Relaxed point defects in MgCdS2 (R32)

Each is one defect in a periodic cell, named by the atoms that it adds and removes. Nearby atoms may have rearranged, and its site needn't be the most stable one. Unless it was free, the lattice is the bulk crystal's, which may come from another functional.

One S vacancy (Cd12Mg12S23, charge -2), relaxed in r2SCAN:
47
Lattice="0 11.5627 4.0959 10.0136 -5.7814 4.0959 10.0136 5.7814 -4.0959" pbc="T T T"
Cd 12.574 5.83 -2.329
S 6.319 5.053 -2.068
S 11.263 9.473 -1.931
Mg 11.282 2.159 -0.115
S 13.844 6.705 -0.089
Mg 17.587 -0.027 0.019
S 8.835 2.047 -0.039
Mg 6.288 6.483 -0.045
S 7.426 8.66 0.006
Mg 6.259 10.846 0.034
S 8.97 15.295 -0.012
S 18.864 2.063 0.056
Mg 12.56 8.76 0.06
Mg 1.316 2.107 0.234
S 11.332 3.553 1.932
S 6.309 -0.616 2.035
Cd 8.778 3.567 2.008
Cd 18.738 3.645 2.048
S 7.44 5.776 2.026
Cd 12.676 5.798 1.954
S 17.399 5.823 2.049
Cd 2.539 5.868 2.049
Cd 8.81 7.971 2.047
Cd 7.55 14.333 1.953
S 12.422 14.553 1.971
Cd 13.727 -0.912 2.107
S 11.368 8.042 2.1
S 6.266 12.132 2.092
Cd 13.791 12.409 2.058
S 12.403 -3.064 2.206
Cd 7.525 -2.789 2.153
Cd 3.547 11.245 2.593
Mg 12.592 2.881 3.942
Mg 1.522 9.517 3.888
Mg 6.253 0.722 4.02
S 13.888 4.904 3.954
S 13.853 0.762 4.051
S 7.425 2.913 4.076
S 3.845 5.074 4.099
Mg 6.29 5.087 4.108
S 8.851 9.426 4.129
Mg 7.52 11.517 4.114
S 12.464 11.531 4.104
Mg 11.304 9.322 4.246
S 11.289 2.28 5.969
Cd 8.749 2.21 6.147
S 6.356 6.434 6.174

One S vacancy (Cd12Mg12S23, charge +1, atomic moments summing to 0.3 μB), relaxed in r2SCAN:
47
Lattice="0 11.5627 4.0959 10.0136 -5.7814 4.0959 10.0136 5.7814 -4.0959" pbc="T T T"
Cd 13.69 5.04 -2.09
S 6.34 5.148 -2.051
Cd 7.568 2.915 -2.029
S 7.479 8.751 -0.062
S 8.828 2.067 0.005
Mg 11.282 2.135 -0.011
Mg 6.298 6.532 -0.036
S 3.863 6.626 -0.009
S 13.774 6.567 -0.031
Mg 12.517 8.683 -0.006
Mg 11.217 15.154 -0.003
S 18.772 2.155 0.07
Mg 6.104 10.632 0.399
S 6.251 -0.7 1.968
S 11.332 3.52 2.036
S 1.342 3.565 2.031
Cd 8.786 3.616 2.021
Cd 18.835 3.815 2.042
Cd 2.628 5.78 2.046
S 7.427 5.779 2.04
Cd 12.499 5.779 2.047
Cd 18.837 7.779 2.032
Cd 13.795 12.259 2.037
S 12.404 14.412 2.019
S 12.393 -2.851 2.072
Cd 13.786 -0.697 2.052
Cd 8.785 7.945 2.054
S 1.341 7.995 2.056
S 11.33 8.037 2.05
S 6.244 12.254 2.13
Mg 6.112 0.918 3.706
S 18.776 9.397 4.031
Mg 11.211 -3.596 4.096
S 7.478 2.814 4.137
Mg 12.518 2.876 4.091
S 3.863 4.93 4.101
Mg 6.294 5.031 4.117
S 13.772 4.99 4.127
Mg 11.277 9.424 4.099
S 8.82 9.48 4.08
S 2.303 11.561 4.094
Mg 7.537 11.559 4.094
S 12.46 11.559 4.089
Mg 17.562 11.559 4.092
S 6.351 6.402 6.135
Cd 7.574 8.64 6.126
Cd 13.683 6.525 6.181

One S vacancy (Cd12Mg12S23, charge -1, atomic moments summing to 0.4 μB), loosely relaxed in r2SCAN:
47
Lattice="0 11.5627 4.0959 10.0136 -5.7814 4.0959 10.0136 5.7814 -4.0959" pbc="T T T"
S 12.491 2.993 -2.108
S 6.344 5.123 -2.045
S 11.238 9.415 -1.946
S 13.728 6.599 -0.159
Mg 11.314 2.17 -0.072
Mg 17.59 0.013 0.019
S 8.861 2.059 -0.027
Mg 6.276 6.514 0.006
S 7.384 8.702 0.036
Mg 12.536 8.703 0.036
S 8.9 15.277 -0.018
Mg 1.361 2.153 0.194
Cd 3.392 -0.209 1.423
S 6.145 -0.628 1.935
S 11.36 3.527 1.982
Cd 8.799 3.583 2.022
Cd 18.69 3.623 2.043
Cd 2.541 5.815 2.049
S 7.461 5.788 2.049
Cd 12.639 5.79 1.992
S 17.298 5.79 2.016
Cd 18.715 7.94 2.036
Cd 13.779 12.327 2.043
Cd 7.54 14.401 2.013
Cd 7.465 -2.824 2.093
Cd 13.774 -0.842 2.086
Cd 8.793 8.003 2.065
S 11.356 8.048 2.101
S 6.276 12.189 2.083
S 16.355 12.192 2.071
S 12.495 -3.075 2.179
Cd 3.629 11.708 2.602
Mg 6.145 0.716 3.995
S 7.401 2.861 4.045
Mg 12.573 2.907 4.03
Mg 1.35 9.326 4.025
S 8.884 -3.695 4.099
S 13.835 0.786 4.073
S 3.842 5.005 4.093
Mg 6.291 5.051 4.096
Mg 16.178 5.076 4.129
Mg 7.528 11.542 4.09
S 12.462 11.528 4.111
S 13.751 5.015 4.15
Mg 11.32 9.32 4.226
S 8.861 9.464 4.166
S 11.279 2.255 6.052

One interstitial S atom (Cd12Mg12S25, charge -2), relaxed in r2SCAN:
49
Lattice="0 11.5627 4.0959 10.0136 -5.7814 4.0959 10.0136 5.7814 -4.0959" pbc="T T T"
S 6.337 5.215 -1.936
S 8.775 2.19 -0.197
Mg 11.212 2.188 -0.093
S 12.408 0.026 0.006
S 18.779 1.874 0.04
S 13.822 6.578 -0.034
S 7.395 8.704 0.03
Mg 12.527 8.663 -0.025
Mg 7.64 0.064 0.058
Mg 6.211 6.564 0.062
Mg 16.284 6.569 0.066
S 9.078 15.411 0.235
Cd 7.123 14.335 1.596
Cd 8.718 3.582 1.91
Cd 3.859 -0.728 2.013
Cd 13.854 -0.739 1.997
S 1.289 3.496 2.019
S 11.31 3.517 1.992
Cd 18.723 3.486 1.984
S 17.465 5.708 2.015
Cd 12.536 5.773 2.015
S 11.284 8.017 2.011
S 12.553 14.428 2.026
S 12.396 -2.886 2.073
S 6.415 -0.588 2.103
Cd 2.41 5.838 2.051
S 7.396 5.808 2.082
Cd 8.705 8.004 2.096
S 6.309 11.964 2.139
Cd 13.836 12.188 2.085
Cd 7.67 -2.831 2.151
Cd 18.149 8.233 2.409
S 15.802 8.957 3.397
Mg 17.14 11.089 3.887
S 7.469 2.891 4.007
Mg 16.233 5.092 4.032
Mg 1.406 9.362 4.039
Mg 11.201 -3.714 4.098
S 13.765 0.803 4.089
Mg 12.448 2.871 4.116
S 3.763 4.968 4.064
Mg 6.224 4.979 4.118
S 13.774 4.965 4.073
Mg 11.357 9.388 4.063
S 8.907 9.518 4.143
S 2.524 11.559 4.07
S 6.345 6.568 5.983
S 11.176 2.253 6.105
Cd 13.806 6.549 6.081

One interstitial S atom (Cd12Mg12S25, charge -1, atomic moments summing to 0.6 μB), relaxed in r2SCAN:
49
Lattice="0 11.5627 4.0959 10.0136 -5.7814 4.0959 10.0136 5.7814 -4.0959" pbc="T T T"
S 11.274 9.262 -2.086
S 6.295 5.223 -1.947
S 8.779 2.146 -0.151
Mg 11.222 2.157 -0.067
Mg 7.584 0.032 0.041
S 12.432 0.009 -0.003
S 18.758 1.885 0.02
Mg 16.279 6.547 0.027
S 13.814 6.58 -0.026
Mg 12.498 8.649 -0.035
S 7.387 8.711 0.04
S 13.774 10.727 -0.026
Mg 6.205 6.575 0.069
S 8.995 15.402 0.215
Cd 8.716 3.6 1.922
Cd 7.247 14.396 1.861
Cd 3.805 -0.72 2.017
S 11.295 3.513 1.994
Cd 18.701 3.471 1.997
S 17.459 5.693 1.988
Cd 2.418 5.776 2.041
Cd 12.518 5.767 2.011
S 11.293 8.024 2.027
Cd 13.783 12.241 2.036
S 12.474 14.44 2.024
S 12.397 -2.89 2.065
Cd 7.619 -2.832 2.119
Cd 13.79 -0.713 2.054
S 6.358 -0.605 2.076
S 7.395 5.807 2.072
Cd 8.719 7.994 2.086
S 6.278 12.034 2.126
Cd 18.498 8.093 2.214
S 16.233 8.957 3.402
Mg 17.24 11.305 3.942
S 7.453 2.882 3.987
Mg 16.246 5.103 4.042
Mg 1.364 9.347 4.036
Mg 11.187 -3.707 4.079
S 13.754 0.824 4.123
Mg 12.443 2.889 4.091
Mg 6.231 4.997 4.107
S 13.778 4.969 4.069
Mg 11.313 9.4 4.076
S 8.875 9.512 4.133
S 2.45 11.537 4.067
S 6.294 6.572 5.99
S 11.15 2.222 6.099
Cd 13.765 6.511 6.106

One interstitial Cd atom (Cd13Mg12S24, charge +2), loosely relaxed in r2SCAN:
49
Lattice="0 11.5627 4.0959 10.0136 -5.7814 4.0959 10.0136 5.7814 -4.0959" pbc="T T T"
Cd 7.512 2.911 -1.998
Cd 8.735 9.321 -2.049
S 12.429 2.947 -1.918
S 2.432 -0.015 0.026
S 18.85 2.053 0.013
Mg 6.239 6.532 -0.037
S 3.803 6.579 0.041
Mg 12.194 8.614 -0.016
S 7.425 8.665 0.004
Mg 6.263 10.809 0.041
S 12.37 0.019 0.085
Mg 17.549 -0.009 0.051
S 8.794 2.096 0.054
Mg 11.239 2.184 0.106
S 13.848 6.566 0.118
Mg 11.279 15.179 0.099
S 8.834 15.27 0.072
S 13.768 10.734 0.151
Cd 15.006 8.671 0.716
Cd 3.827 -0.735 1.978
S 6.33 -0.665 2.011
S 1.291 3.526 1.998
Cd 8.727 3.689 1.984
Cd 2.473 5.733 1.983
S 7.411 5.812 2.023
S 6.339 12.209 2.041
Cd 7.602 -2.896 2.075
Cd 13.749 -0.731 2.096
S 16.298 -0.638 2.054
S 17.474 5.764 2.086
Cd 8.73 8.021 2.063
S 11.297 8.007 2.113
S 16.297 12.247 2.118
Cd 3.787 12.256 2.079
S 11.249 3.53 2.174
Cd 12.46 5.763 2.227
Cd 18.826 7.892 2.234
S 1.335 7.991 2.163
Cd 13.777 12.359 2.254
Mg 11.275 -3.662 4.053
Mg 6.475 0.494 4.069
Mg 6.348 5.37 4.093
S 8.817 9.48 4.115
Mg 7.55 11.568 4.056
S 7.397 2.949 4.237
Mg 12.518 2.876 4.188
S 13.842 4.929 4.15
Mg 11.256 9.415 4.158
S 12.448 8.639 6.143

One interstitial Cd atom (Cd13Mg12S24, charge +1, atomic moments summing to 0.5 μB), relaxed in r2SCAN:
49
Lattice="0 11.5627 4.0959 10.0136 -5.7814 4.0959 10.0136 5.7814 -4.0959" pbc="T T T"
Cd 7.518 2.91 -2.012
S 12.42 2.92 -1.976
Mg 12.379 8.617 -0.065
S 2.434 0.007 0.036
S 12.398 0.013 0.049
S 18.832 2.053 0.003
Mg 6.257 6.527 -0.022
S 7.412 8.682 0.003
Mg 6.26 10.84 0.001
S 8.821 15.264 0.036
S 8.79 2.093 0.053
Mg 11.241 2.169 0.062
S 3.812 6.565 0.051
S 13.9 6.651 0.1
S 13.83 10.634 0.121
Mg 11.271 15.199 0.055
Cd 15.005 8.665 1.748
S 6.314 -0.666 2.016
S 16.306 -0.63 2.045
S 1.285 3.545 2.006
Cd 18.744 3.563 2.038
S 7.437 5.794 2.022
S 17.449 5.774 2.035
Cd 8.756 7.999 2.043
S 11.32 8.024 2.049
S 6.335 12.207 2.038
S 16.304 12.221 2.049
Cd 3.782 -0.707 2.058
Cd 13.753 -0.727 2.085
S 11.283 3.525 2.124
Cd 8.73 3.619 2.072
Cd 2.517 5.756 2.069
Cd 12.512 5.767 2.127
Cd 18.793 7.943 2.122
S 1.322 8.012 2.118
Cd 3.78 12.27 2.072
Cd 13.754 12.302 2.134
Mg 6.369 0.635 4.037
Mg 6.276 5.205 4.045
Mg 11.262 -3.639 4.067
S 13.832 4.952 4.129
Mg 11.273 9.407 4.108
S 8.827 9.475 4.1
Mg 17.525 11.549 4.099
Mg 7.54 11.557 4.067
S 7.295 2.938 4.21
Mg 12.538 2.874 4.152
S 12.427 8.65 6.136
Cd 7.572 8.659 6.147

S in place of one Mg atom (Cd12Mg11S25, charge +2), loosely relaxed in r2SCAN:
48
Lattice="0 11.5627 4.0959 10.0136 -5.7814 4.0959 10.0136 5.7814 -4.0959" pbc="T T T"
Cd 13.48 5.169 -2.077
Cd 8.822 9.386 -2.087
S 12.244 2.928 -2.012
S 6.314 5.148 -2.044
S 13.881 6.584 -0.081
S 7.37 8.696 -0.111
Mg 17.515 0.01 0.003
S 18.901 2.01 0.023
Mg 1.313 2.117 -0.031
Mg 6.232 6.531 -0.002
Mg 12.555 8.723 -0.04
Mg 11.327 2.025 0.067
S 7.868 -0.102 0.476
S 9.19 1.128 1.337
Cd 7.098 14.393 1.551
Cd 8.781 8.056 1.828
S 17.483 5.768 1.931
S 6.321 12.182 1.917
S 6.441 -0.656 1.979
S 1.35 3.489 2.004
S 11.228 3.565 1.957
Cd 2.474 5.787 1.971
Cd 12.539 5.815 1.975
S 11.286 8.069 2.031
Cd 13.696 12.383 1.955
Cd 13.775 -0.706 2.071
S 7.413 5.91 2.092
S 16.245 12.245 2.089
Cd 7.586 -3.024 2.156
Cd 8.817 3.845 2.388
S 2.429 11.501 3.937
Mg 12.51 2.9 4.046
S 13.788 4.978 3.968
Mg 16.25 5.097 3.952
Mg 1.211 9.381 4.025
S 18.795 9.498 4.037
S 12.54 11.536 4.038
Mg 6.32 0.841 4.087
S 13.81 0.838 4.064
S 3.745 5.056 4.059
Mg 6.162 5.191 4.098
Mg 11.402 9.427 4.081
S 7.296 3.037 4.186
S 8.818 9.539 4.168
Cd 13.816 6.527 6.014
Cd 8.755 2.184 6.11
S 11.286 2.263 6.068
S 12.443 8.676 6.126

S in place of one Mg atom (Cd12Mg11S25, charge -2), relaxed in r2SCAN:
48
Lattice="0 11.5627 4.0959 10.0136 -5.7814 4.0959 10.0136 5.7814 -4.0959" pbc="T T T"
S 12.401 2.846 -2.017
Cd 13.89 4.93 -2.018
S 11.337 9.146 -2.028
Cd 8.76 9.215 -2.038
S 9.025 3.394 -0.651
Mg 6.287 6.347 -0.075
Mg 1.287 2.045 -0.027
Mg 11.041 2.122 0.015
S 3.806 6.421 0.043
S 7.387 8.536 -0.01
Mg 6.301 10.78 0.015
Mg 11.285 15.186 0.032
Mg 16.238 6.393 0.078
S 13.783 6.453 0.089
Mg 12.505 8.516 0.061
S 13.735 10.643 0.083
S 8.602 1.671 0.539
Cd 7.34 14.511 1.624
S 16.164 -0.521 1.798
S 6.401 12.29 1.885
Cd 13.632 -0.704 1.966
S 7.337 5.613 2.044
S 6.333 -0.629 2.147
Cd 2.506 5.637 2.089
Cd 12.507 5.635 2.129
S 17.532 5.67 2.066
S 1.333 7.912 2.125
S 11.267 7.872 2.066
Cd 18.79 7.893 2.077
Cd 13.695 12.242 2.087
Cd 3.917 12.283 2.059
S 11.289 3.384 2.177
Cd 8.649 7.819 2.155
Cd 8.71 3.406 2.358
S 18.871 9.674 3.857
Mg 17.485 11.665 3.935
S 8.856 -3.695 4.01
S 8.765 9.419 4.018
S 12.249 11.505 4.046
Mg 6.158 5.053 4.112
Mg 11.135 9.285 4.094
S 2.524 11.504 4.091
Mg 12.571 2.76 4.163
S 13.853 4.829 4.161
S 7.208 2.876 4.344
S 6.224 6.534 6.053
S 12.414 8.6 6.114
Cd 7.536 8.784 6.06

S in place of one Mg atom (Cd12Mg11S25, charge +1, atomic moments summing to 0.6 μB), relaxed in r2SCAN:
48
Lattice="0 11.5627 4.0959 10.0136 -5.7814 4.0959 10.0136 5.7814 -4.0959" pbc="T T T"
Cd 8.84 9.335 -2.098
Cd 13.711 5.165 -2.035
S 12.338 2.981 -1.934
Mg 6.197 6.487 -0.095
S 7.384 8.617 -0.139
Mg 1.346 2.098 -0.046
S 13.906 6.634 -0.025
Mg 12.543 8.716 -0.037
S 8.88 15.344 0.014
Mg 11.291 2.032 0.087
Mg 16.335 6.686 0.145
S 7.403 0.298 0.648
S 9.022 1.298 1.316
Cd 7.105 14.43 1.512
S 16.23 -0.62 1.918
Cd 8.685 7.949 1.932
S 11.263 7.996 1.942
S 6.36 12.21 1.859
Cd 13.668 -0.727 1.979
S 1.376 3.493 1.977
S 11.242 3.56 1.988
Cd 2.505 5.787 1.976
S 7.324 5.755 1.979
Cd 12.538 5.805 1.986
S 17.581 5.778 2.007
S 1.362 8.078 2.042
Cd 13.708 12.382 1.992
Cd 18.858 7.983 2.113
S 16.261 12.302 2.051
S 6.488 -0.678 2.251
Cd 8.748 3.715 2.348
S 13.765 0.796 4.001
Mg 12.519 2.897 4.043
S 13.836 4.947 3.967
Mg 16.3 5.033 3.962
Mg 11.216 9.342 4.011
S 8.771 9.437 3.976
S 2.571 11.528 4.003
S 12.398 11.484 3.969
Mg 17.532 11.605 4.036
S 8.921 -3.765 4.062
S 3.742 5.058 4.077
Mg 6.164 5.196 4.092
Mg 1.319 9.427 4.101
S 7.339 3.087 4.352
Cd 13.846 6.528 5.987
Cd 7.791 8.518 6.037
S 12.391 8.624 6.05

S in place of one Mg atom (Cd12Mg11S25, charge -1, atomic moments summing to 0.6 μB), relaxed in r2SCAN:
48
Lattice="0 11.5627 4.0959 10.0136 -5.7814 4.0959 10.0136 5.7814 -4.0959" pbc="T T T"
Cd 13.733 4.882 -2.037
S 11.239 9.266 -1.983
S 8.892 2.767 -0.383
Mg 16.184 6.385 -0.062
Mg 11.242 1.897 0.026
S 18.79 2.121 -0.005
Mg 6.278 6.525 0.014
S 13.723 6.504 -0.004
Mg 12.489 8.596 0.038
S 7.355 8.714 0.036
S 13.839 10.652 -0.019
Mg 11.17 15.133 0.007
Mg 1.206 2.1 0.064
S 3.821 6.535 0.071
S 8.917 0.878 0.474
Cd 7.161 14.427 1.734
Cd 7.53 -2.79 1.999
S 16.312 -0.527 1.987
Cd 12.503 5.676 2.048
S 17.334 5.79 2.048
Cd 13.844 12.268 1.963
S 12.318 14.299 2.017
S 6.178 -0.742 2.069
Cd 13.768 -0.728 2.095
S 11.342 3.344 2.056
Cd 18.682 3.609 2.055
Cd 8.849 3.699 2.103
Cd 2.486 5.708 2.08
S 7.462 5.836 2.066
S 1.241 7.95 2.062
S 11.291 7.947 2.081
Cd 8.71 8.122 2.122
S 6.276 12.2 2.054
Cd 3.783 12.269 2.15
S 12.417 -2.898 2.159
S 7.372 2.805 3.958
Mg 6.266 4.994 4.041
S 18.724 9.499 3.968
S 12.615 11.426 4.025
Mg 17.511 11.623 4.011
Mg 16.181 5.108 4.131
Mg 11.334 9.327 4.133
S 8.94 9.573 4.15
S 2.331 11.49 4.127
Mg 12.524 2.827 4.153
S 13.723 4.939 4.152
Cd 8.689 2.165 6.049
S 6.377 6.44 6.015

S in place of one Cd atom (Cd11Mg12S25, charge +2), loosely relaxed in r2SCAN:
48
Lattice="0 11.5627 4.0959 10.0136 -5.7814 4.0959 10.0136 5.7814 -4.0959" pbc="T T T"
Cd 13.759 4.825 -2.108
S 6.312 5.121 -2.03
Cd 8.752 9.317 -1.962
S 11.304 9.33 -1.936
S 8.752 1.973 -0.075
Mg 11.216 1.998 -0.071
Mg 6.315 6.503 0.003
S 3.876 6.721 0.027
Mg 12.583 8.771 0.033
S 2.378 0.012 0.075
S 18.781 2.08 0.064
Mg 1.178 2.16 0.148
S 7.37 8.727 0.091
S 13.757 6.47 0.258
S 12.535 5.971 1.941
S 11.327 3.334 1.954
Cd 8.796 3.48 2.001
S 7.529 5.718 1.997
Cd 2.516 5.832 2.01
S 17.549 5.783 2.035
S 6.165 12.112 1.993
Cd 13.819 12.239 1.983
S 12.347 14.34 1.975
Cd 7.504 14.431 2.019
Cd 7.539 -2.918 2.083
S 6.221 -0.655 2.069
Cd 13.781 -0.546 2.063
Cd 8.701 7.925 2.13
S 11.482 7.989 2.171
S 12.375 -2.726 2.288
Cd 3.786 12.584 2.338
S 13.618 5.513 3.631
S 7.363 2.845 4.02
Mg 12.458 2.888 3.986
S 3.884 4.987 4.004
Mg 6.326 5.061 4.045
Mg 16.335 5.131 3.987
S 12.494 11.479 4.022
Mg 6.383 0.65 4.134
Mg 1.189 9.406 4.063
S 18.778 9.449 4.064
S 8.847 9.46 4.113
Mg 7.45 11.501 4.06
Mg 17.51 11.544 4.099
Mg 11.286 9.422 4.307
Cd 8.784 2.266 6.05
S 11.34 2.338 6.076
S 6.352 6.407 6.105

S in place of one Cd atom (Cd11Mg12S25, charge +1, atomic moments summing to 0.6 μB), loosely relaxed in r2SCAN:
48
Lattice="0 11.5627 4.0959 10.0136 -5.7814 4.0959 10.0136 5.7814 -4.0959" pbc="T T T"
Cd 13.8 4.883 -2.073
S 12.325 2.874 -2.032
Cd 8.872 9.28 -2.023
S 7.37 8.624 -0.072
Mg 6.448 10.864 -0.069
Mg 7.438 -0.001 0.049
S 12.357 0.016 0.022
Mg 17.513 -0.023 0.016
S 8.721 2.062 0.035
Mg 11.177 2.155 0.046
Mg 6.227 6.449 -0.026
Mg 12.513 8.763 0.002
S 8.828 15.262 0.013
Mg 16.409 6.473 0.17
S 13.817 6.487 0.418
S 11.186 8.232 1.928
Cd 13.727 -0.754 2.019
S 16.281 -0.717 2.034
S 1.416 3.479 1.979
Cd 2.52 5.818 2.014
Cd 8.641 7.974 2.04
S 6.279 12.112 2.02
Cd 7.53 14.411 2.038
Cd 7.511 -2.908 2.102
S 11.231 3.517 2.06
Cd 8.711 3.607 2.088
S 7.357 5.781 2.057
S 17.706 5.787 2.078
S 16.265 12.221 2.097
Cd 13.705 12.257 2.083
S 6.247 -0.596 2.187
S 12.777 6.119 2.187
S 13.942 5.043 3.736
Mg 11.29 -3.678 4.04
S 13.8 0.8 4.042
Mg 12.524 2.875 3.968
S 8.845 -3.751 4.095
S 7.336 2.915 4.143
S 3.785 5.024 4.086
Mg 6.225 5.103 4.125
Mg 1.257 9.446 4.079
S 8.7 9.472 4.117
Mg 11.163 9.462 4.059
S 2.534 11.55 4.073
Cd 13.789 6.53 6.05
S 12.365 8.612 6.04
Cd 8.858 2.3 6.09
S 11.41 2.354 6.099

Mg in place of one S atom (Cd12Mg13S23, charge +2), relaxed in r2SCAN:
48
Lattice="0 11.5627 4.0959 10.0136 -5.7814 4.0959 10.0136 5.7814 -4.0959" pbc="T T T"
S 11.214 9.544 -1.924
Cd 7.061 2.727 -1.744
Cd 14.096 4.795 -1.686
Cd 8.743 9.679 -1.696
S 8.836 1.969 -0.154
Mg 11.287 2.139 -0.182
Mg 6.215 6.431 -0.077
Mg 17.499 -0.01 0.007
S 13.916 6.606 0.019
S 7.199 8.688 -0.017
Mg 12.577 8.661 -0.016
Mg 7.496 -0.084 0.077
Mg 16.377 6.581 0.199
Mg 6.079 10.907 0.208
S 11.401 3.487 1.844
Cd 13.704 -0.796 1.889
S 16.288 -0.767 1.944
Cd 8.852 3.524 1.905
S 7.452 5.68 1.898
Cd 8.692 7.911 1.925
S 11.254 8.013 1.926
S 12.627 14.464 1.905
Cd 12.521 5.798 2.033
Cd 13.859 12.152 1.979
Cd 2.71 5.87 2.101
S 6.56 -0.687 2.303
S 17.419 6.052 2.391
S 5.885 12.061 2.414
Cd 3.219 11.7 2.489
Mg 12.601 2.841 3.901
Mg 1.69 9.341 3.867
S 19.26 9.886 3.933
S 12.407 11.51 3.941
S 9.004 -3.734 4.045
Mg 11.109 -2.541 3.98
S 13.786 0.67 3.956
S 7.608 2.875 4.045
S 3.966 4.88 4.026
Mg 6.406 4.995 4.013
S 8.77 9.399 4.003
Mg 11.216 9.357 3.978
S 13.684 5.007 4.133
S 11.427 2.222 5.998
S 6.4 6.358 6.111
Cd 7.601 8.579 6.07
S 12.311 8.563 6.101
Cd 8.887 2.359 6.16
Mg 10.47 6.083 7.272

Mg in place of one S atom (Cd12Mg13S23, charge +4), relaxed in r2SCAN:
48
Lattice="0 11.5627 4.0959 10.0136 -5.7814 4.0959 10.0136 5.7814 -4.0959" pbc="T T T"
S 12.442 3.141 -1.933
S 6.286 5.152 -1.901
Cd 7.401 2.881 -1.737
Cd 9.071 9.424 -1.633
Cd 14.212 4.787 -1.5
S 12.302 0.111 0.037
S 14.089 6.783 -0.002
S 7.5 8.635 0.05
Mg 12.563 8.672 -0.032
S 13.682 10.844 0.04
Mg 17.408 -0.116 0.129
Mg 11.189 2.291 0.148
Mg 6.214 6.563 0.097
Mg 6.415 10.812 0.061
S 8.628 15.014 0.114
Mg 7.597 -0.032 0.177
S 8.754 2.128 0.243
Mg 11.028 14.963 0.286
S 1.396 3.403 1.84
Cd 2.861 5.579 1.871
Cd 13.773 -0.507 1.976
S 17.566 5.609 2.006
Cd 12.653 5.932 1.959
S 11.308 8.079 1.954
S 11.312 3.77 2.069
Cd 8.758 7.889 2.139
Cd 13.63 12.361 2.121
Cd 8.762 3.79 2.162
S 7.242 5.823 2.182
S 6.419 12.098 2.165
Cd 19.002 7.522 2.28
S 16.156 12.239 2.254
S 6.65 -0.745 2.354
Mg 11.194 -3.388 3.775
S 14.017 5.086 3.929
Mg 12.571 3.137 4.05
Mg 11.305 9.437 3.995
S 13.745 0.998 4.069
S 8.878 9.46 4.114
Mg 6.526 0.955 4.173
Mg 6.123 5.142 4.24
S 7.741 3.25 4.534
Cd 14.08 6.827 5.674
Mg 9.312 4.635 6.034
S 11.225 3.004 6.116
Cd 7.695 8.453 6.069
S 12.601 8.709 6.055
S 9.393 6.776 7.294

Mg in place of one S atom (Cd12Mg13S23, charge -2), loosely relaxed in r2SCAN:
48
Lattice="0 11.5627 4.0959 10.0136 -5.7814 4.0959 10.0136 5.7814 -4.0959" pbc="T T T"
S 12.473 3.055 -2.069
S 11.188 9.368 -2.026
S 13.692 6.522 -0.151
Mg 11.262 2.176 -0.063
S 7.32 8.608 -0.051
Mg 12.463 8.645 -0.052
S 8.811 2.036 -0.042
Mg 6.174 6.436 -0.032
S 13.767 10.752 -0.009
S 8.883 15.285 -0.004
Mg 1.38 1.843 0.203
Cd 4.531 2.275 0.454
Mg 3.528 -0.437 1.724
S 6.112 -0.684 1.951
S 16.239 -0.686 1.991
Cd 8.683 3.537 2.001
S 11.251 3.514 2.003
Cd 18.665 3.565 1.988
Cd 2.421 5.804 2.05
S 7.374 5.757 2.024
Cd 12.561 5.771 2.012
S 17.299 5.756 1.984
Cd 8.708 7.985 2.005
S 11.276 8.031 2.027
S 6.372 12.1 1.979
S 16.286 12.165 2.029
Cd 13.719 12.348 2.015
Cd 7.463 14.381 1.979
Cd 7.466 -2.879 2.085
Cd 13.639 -0.926 2.099
Cd 18.706 7.921 2.084
Cd 3.873 10.979 2.779
Mg 6.125 0.699 4
Mg 12.495 2.875 4.042
Mg 1.405 9.662 4.025
S 8.83 -3.76 4.069
S 13.735 0.741 4.066
S 7.35 2.847 4.082
Mg 6.201 5.02 4.066
S 13.741 4.951 4.077
Mg 16.158 4.999 4.064
S 8.789 9.423 4.114
Mg 7.488 11.508 4.054
S 12.408 11.541 4.067
Mg 17.52 11.536 4.083
Mg 11.256 9.32 4.172
S 11.252 2.305 6.12
S 12.324 8.493 6.218

Mg in place of one S atom (Cd12Mg13S23, charge -4), relaxed in r2SCAN:
48
Lattice="0 11.5627 4.0959 10.0136 -5.7814 4.0959 10.0136 5.7814 -4.0959" pbc="T T T"
S 11.062 9.351 -1.918
S 8.901 1.997 -0.172
Mg 11.307 2.105 -0.068
S 13.751 6.632 -0.098
S 7.344 8.741 -0.121
Mg 7.517 0.017 -0.004
Mg 17.501 0.005 0.006
S 3.772 6.519 0.01
Mg 6.241 6.491 0.049
Mg 12.452 8.698 -0.025
S 2.251 0.147 0.103
S 18.665 2.149 0.103
Mg 16.204 6.093 0.43
Mg 18.326 4.055 1.826
S 11.602 3.456 1.903
Cd 12.542 5.774 1.927
Cd 13.779 12.24 1.901
Cd 7.59 14.38 1.92
Cd 3.717 -0.69 2.01
Cd 13.707 -0.68 2.022
S 16.267 -0.686 2.042
S 6.239 -0.6 2.012
Cd 2.209 5.86 2.048
Cd 8.595 7.879 1.982
S 11.223 8.018 2.026
S 12.454 14.43 1.981
Cd 7.44 -2.835 2.115
S 12.24 -2.819 2.105
S 7.387 5.633 2.061
S 1.658 8.306 2.085
S 6.134 12.222 2.168
Cd 9.007 2.504 2.553
Cd 18.215 7.024 2.888
Mg 12.672 2.945 4.041
S 3.781 4.96 3.97
Mg 16.267 5.234 3.981
S 12.448 11.477 3.968
Mg 6.278 4.803 4.118
S 13.771 5.161 4.092
S 8.722 9.421 4.07
Mg 11.162 9.387 4.067
Mg 1.212 9.48 4.091
S 18.858 9.591 4.075
Mg 11.072 -3.485 4.208
Cd 9.285 0.461 4.361
S 6.975 2.619 4.85
S 6.309 6.4 6.095
Cd 13.608 6.526 6.218
